Relaxed structures: NiAl(110) on KBr(001) (rock salt structure)

The metal film is strained to fit the substrate, and the learned potential PET-MAD placed it. DFT then relaxed the substrate's upper half and the film's two nearest planes, with the rest of the film rigid.

The substrate's slab alone (18 Br and 18 K atoms), relaxed in r2SCAN+rVV10:
36
Lattice="9.2442 0 0 0 13.8663 0 0 0 27.395" pbc="T T F"
Br 2.312 2.307 5.5
Br 6.934 2.307 5.5
K 0.002 4.617 5.517
K 4.624 4.617 5.517
Br 2.312 6.929 5.5
Br 6.934 6.929 5.5
K 0.002 9.239 5.517
K 4.624 9.239 5.517
Br 2.312 11.551 5.5
Br 6.934 11.551 5.5
K 0.002 13.861 5.517
K 4.624 13.861 5.517
Br 0 0 8.8
Br 4.622 0 8.8
K 2.311 2.311 8.8
K 6.933 2.311 8.8
Br 0 4.622 8.8
Br 4.622 4.622 8.8
K 2.311 6.933 8.8
K 6.933 6.933 8.8
Br 0 9.244 8.8
Br 4.622 9.244 8.8
K 2.311 11.555 8.8
K 6.933 11.555 8.8
K 0.001 0.003 12.042
K 4.623 0.004 12.015
K 0.002 4.626 12.041
K 4.623 4.626 12.019
K 0.001 9.248 12.041
K 4.624 9.248 12.02
Br 2.312 2.314 12.071
Br 6.935 2.316 12.067
Br 2.313 6.936 12.068
Br 6.935 6.937 12.072
Br 2.313 11.558 12.067
Br 6.935 11.559 12.074

The substrate's slab alone (18 Br and 18 K atoms), relaxed in r2SCAN+rVV10:
36
Lattice="9.2442 0 0 0 13.8663 0 0 0 27.395" pbc="T T F"
Br 2.312 2.307 5.5
Br 6.934 2.307 5.5
K 0.002 4.617 5.517
K 4.624 4.617 5.517
Br 2.312 6.929 5.5
Br 6.934 6.929 5.5
K 0.002 9.239 5.517
K 4.624 9.239 5.517
Br 2.312 11.551 5.5
Br 6.934 11.551 5.5
K 0.002 13.861 5.517
K 4.624 13.861 5.517
Br 0 0 8.8
Br 4.622 0 8.8
K 2.311 2.311 8.8
K 6.933 2.311 8.8
Br 0 4.622 8.8
Br 4.622 4.622 8.8
K 2.311 6.933 8.8
K 6.933 6.933 8.8
Br 0 9.244 8.8
Br 4.622 9.244 8.8
K 2.311 11.555 8.8
K 6.933 11.555 8.8
K 0.001 0.001 12.086
K 4.623 0.001 12.086
Br 2.306 2.309 12.097
Br 6.928 2.309 12.097
K 0.001 4.623 12.086
K 4.623 4.623 12.086
Br 2.306 6.932 12.097
Br 6.928 6.932 12.097
K 0.001 9.245 12.086
K 4.623 9.245 12.086
Br 2.306 11.554 12.097
Br 6.928 11.554 12.097

The strained film alone (44 Al and 44 Ni atoms), relaxed in r2SCAN+rVV10:
88
Lattice="9.2442 0 0 0 13.8663 0 0 0 27.395" pbc="T T F"
Al 6.719 1.206 14.31
Al 4.198 2.467 14.31
Al 1.676 3.727 14.31
Al 8.399 4.988 14.31
Al 5.878 6.249 14.31
Al 3.357 7.509 14.31
Al 0.836 8.77 14.31
Al 7.559 10.03 14.31
Al 5.038 11.291 14.31
Al 2.517 12.551 14.31
Al 9.24 13.812 14.31
Ni 2.097 1.206 14.484
Ni 8.82 2.467 14.484
Ni 6.299 3.727 14.484
Ni 3.777 4.988 14.484
Ni 1.256 6.248 14.484
Ni 7.979 7.509 14.484
Ni 5.458 8.77 14.484
Ni 2.937 10.03 14.484
Ni 0.416 11.291 14.484
Ni 7.139 12.551 14.484
Ni 4.618 13.812 14.484
Al 3.357 0.575 16.403
Ni 7.979 0.575 16.423
Al 0.836 1.835 16.403
Ni 5.458 1.835 16.423
Ni 2.937 3.096 16.423
Al 7.559 3.096 16.403
Ni 0.416 4.356 16.423
Al 5.038 4.356 16.403
Al 2.517 5.617 16.403
Ni 7.139 5.617 16.423
Ni 4.618 6.877 16.423
Al 9.24 6.878 16.403
Ni 2.096 8.138 16.423
Al 6.718 8.138 16.403
Al 4.197 9.399 16.403
Ni 8.819 9.399 16.423
Al 1.676 10.659 16.403
Ni 6.298 10.659 16.423
Ni 3.777 11.92 16.423
Al 8.399 11.92 16.403
Ni 1.256 13.18 16.423
Al 5.878 13.18 16.403
Ni 2.097 1.205 18.426
Al 6.719 1.205 18.426
Al 4.198 2.466 18.426
Ni 8.82 2.466 18.426
Al 1.677 3.726 18.426
Ni 6.299 3.726 18.426
Ni 3.778 4.987 18.426
Al 8.4 4.987 18.426
Ni 1.256 6.247 18.426
Al 5.878 6.248 18.426
Al 3.357 7.508 18.426
Ni 7.979 7.508 18.426
Al 0.836 8.769 18.426
Ni 5.458 8.769 18.426
Ni 2.937 10.029 18.426
Al 7.559 10.029 18.426
Ni 0.416 11.29 18.426
Al 5.038 11.29 18.426
Al 2.517 12.55 18.426
Ni 7.139 12.55 18.426
Ni 4.618 13.811 18.426
Al 9.24 13.811 18.426
Al 3.357 0.575 20.446
Ni 7.979 0.575 20.446
Al 0.836 1.836 20.446
Ni 5.458 1.836 20.446
Ni 2.937 3.096 20.446
Al 7.559 3.096 20.446
Ni 0.416 4.357 20.446
Al 5.038 4.357 20.446
Al 2.517 5.617 20.446
Ni 7.139 5.617 20.446
Ni 4.618 6.878 20.446
Al 9.24 6.878 20.446
Ni 2.097 8.138 20.446
Al 6.719 8.138 20.446
Al 4.198 9.399 20.446
Ni 8.82 9.399 20.446
Al 1.677 10.659 20.446
Ni 6.299 10.659 20.446
Ni 3.778 11.92 20.446
Al 8.4 11.92 20.446
Ni 1.256 13.181 20.446
Al 5.878 13.181 20.446
